Relaxed crystal structures

Na2SnS3 (C2/m), relaxed in r2SCAN:
{"group": "C2/m", "cell": {"a": 6.654, "b": 11.533, "c": 6.978, "beta": 108.76}, "sites": [["Sn", "4g", 0, 0.1681, 0], ["Na", "2b", 0, 0.5, 0], ["Na", "2c", 0, 0, 0.5], ["Na", "4h", 0, 0.6574, 0.5], ["S", "4i", 0.2126, 0, 0.2207], ["S", "8j", 0.2571, 0.3187, 0.2223]]}

Na2SnSe2S (C2/m), relaxed in r2SCAN:
{"group": "C2/m", "cell": {"a": 6.898, "b": 11.881, "c": 7.174, "beta": 108.55}, "sites": [["Sn", "4g", 0, 0.1624, 0], ["Na", "2b", 0, 0.5, 0], ["Na", "2c", 0, 0, 0.5], ["Na", "4h", 0, 0.6508, 0.5], ["S", "4i", 0.2078, 0, 0.2164], ["Se", "8j", 0.2576, 0.3189, 0.2287]]}

Cs2SnSe3 (Pnma), relaxed in r2SCAN:
{"group": "Pnma", "cell": {"a": 14.131, "b": 4.272, "c": 15.451}, "sites": [["Cs", "4c", 0.1531, 0.25, 0.4642], ["Cs", "4c", 0.5233, 0.25, 0.6605], ["Sn", "4c", 0.2563, 0.25, 0.1761], ["Se", "4c", 0.1516, 0.25, 0.0485], ["Se", "4c", 0.4282, 0.25, 0.1483], ["Se", "4c", 0.2856, 0.25, 0.7747]]}

K2SnS3 (Pnma), relaxed in r2SCAN:
{"group": "Pnma", "cell": {"a": 12.592, "b": 4.009, "c": 13.746}, "sites": [["K", "4c", 0.1548, 0.25, 0.476], ["K", "4c", 0.5167, 0.25, 0.6632], ["Sn", "4c", 0.2562, 0.25, 0.1873], ["S", "4c", 0.1443, 0.25, 0.0527], ["S", "4c", 0.4375, 0.25, 0.1516], ["S", "4c", 0.2836, 0.25, 0.7929]]}

Cs2SnS3 (Cmcm), relaxed in r2SCAN:
{"group": "Cmcm", "cell": {"a": 12.839, "b": 9.231, "c": 6.936}, "sites": [["Cs", "8g", 0.1551, 0.1592, 0.25], ["Sn", "4c", 0, 0.5819, 0.25], ["S", "4c", 0, 0.8388, 0.25], ["S", "8e", 0.3682, 0, 0]]}

Cs2SnS3 (C2/c), relaxed in r2SCAN:
{"group": "C2/c", "cell": {"a": 12.896, "b": 9.14, "c": 7.041, "beta": 83.49}, "sites": [["Cs", "8f", 0.1564, 0.1556, 0.2959], ["Sn", "4e", 0, 0.5805, 0.25], ["S", "4e", 0, 0.8399, 0.25], ["S", "8f", 0.1291, 0.4665, 0.0138]]}

Cs2SnTe3 (P-1), relaxed in r2SCAN:
{"group": "P-1", "cell": {"a": 7.992, "b": 8.667, "c": 10.094, "alpha": 73.2, "beta": 70.63, "gamma": 65.91}, "sites": [["Cs", "2i", 0.0925, 0.194, 0.1252], ["Cs", "2i", 0.3529, 0.5383, 0.318], ["Sn", "2i", 0.3665, 0.0573, 0.6871], ["Te", "2i", 0.1584, 0.3854, 0.7213], ["Te", "2i", 0.269, 0.9567, 0.4853], ["Te", "2i", 0.384, 0.8088, 0.9222]]}

Cs2SnTeSe2 (C2/m), relaxed in r2SCAN:
{"group": "C2/m", "cell": {"a": 15.078, "b": 7.722, "c": 10.984, "beta": 125.25}, "sites": [["Cs", "4i", 0.0778, 0, 0.3642], ["Cs", "4i", 0.2849, 0, 0.1586], ["Sn", "4i", 0.3813, 0, 0.8144], ["Te", "4i", 0.3961, 0, 0.5815], ["Se", "4g", 0, 0.2493, 0], ["Se", "4i", 0.2007, 0, 0.7704]]}

K6Sn2SiS9 (Pnma), relaxed in r2SCAN:
{"group": "Pnma", "cell": {"a": 12.508, "b": 11.711, "c": 13.663}, "sites": [["K", "4c", 0.1477, 0.75, 0.4715], ["K", "8d", 0.1576, 0.0836, 0.4719], ["K", "4c", 0.5191, 0.75, 0.6595], ["K", "8d", 0.5172, 0.089, 0.6648], ["Si", "4c", 0.2576, 0.75, 0.1815], ["Sn", "8d", 0.2568, 0.0773, 0.1832], ["S", "4c", 0.1564, 0.75, 0.0626], ["S", "8d", 0.1439, 0.082, 0.0481], ["S", "4c", 0.419, 0.75, 0.1497], ["S", "8d", 0.44, 0.0821, 0.1506], ["S", "4c", 0.216, 0.25, 0.2894], ["S", "8d", 0.219, 0.8976, 0.2819]]}

KNaSnS3 (Pnma), relaxed in r2SCAN:
{"group": "Pnma", "cell": {"a": 12.061, "b": 3.93, "c": 14.408}, "sites": [["K", "4c", 0.8199, 0.25, 0.0037], ["Na", "4c", 0.0455, 0.25, 0.725], ["Sn", "4c", 0.1981, 0.25, 0.219], ["S", "4c", 0.0276, 0.25, 0.1413], ["S", "4c", 0.347, 0.25, 0.1164], ["S", "4c", 0.2982, 0.25, 0.8279]]}

Li2BaSnSe4 (I-42m), relaxed in r2SCAN:
{"group": "I-42m", "cell": {"a": 7.143, "c": 8.574}, "sites": [["Ba", "2a", 0, 0, 0], ["Sn", "2b", 0, 0, 0.5], ["Li", "4d", 0, 0.5, 0.25], ["Se", "8i", 0.2039, 0.2039, 0.3282]]}
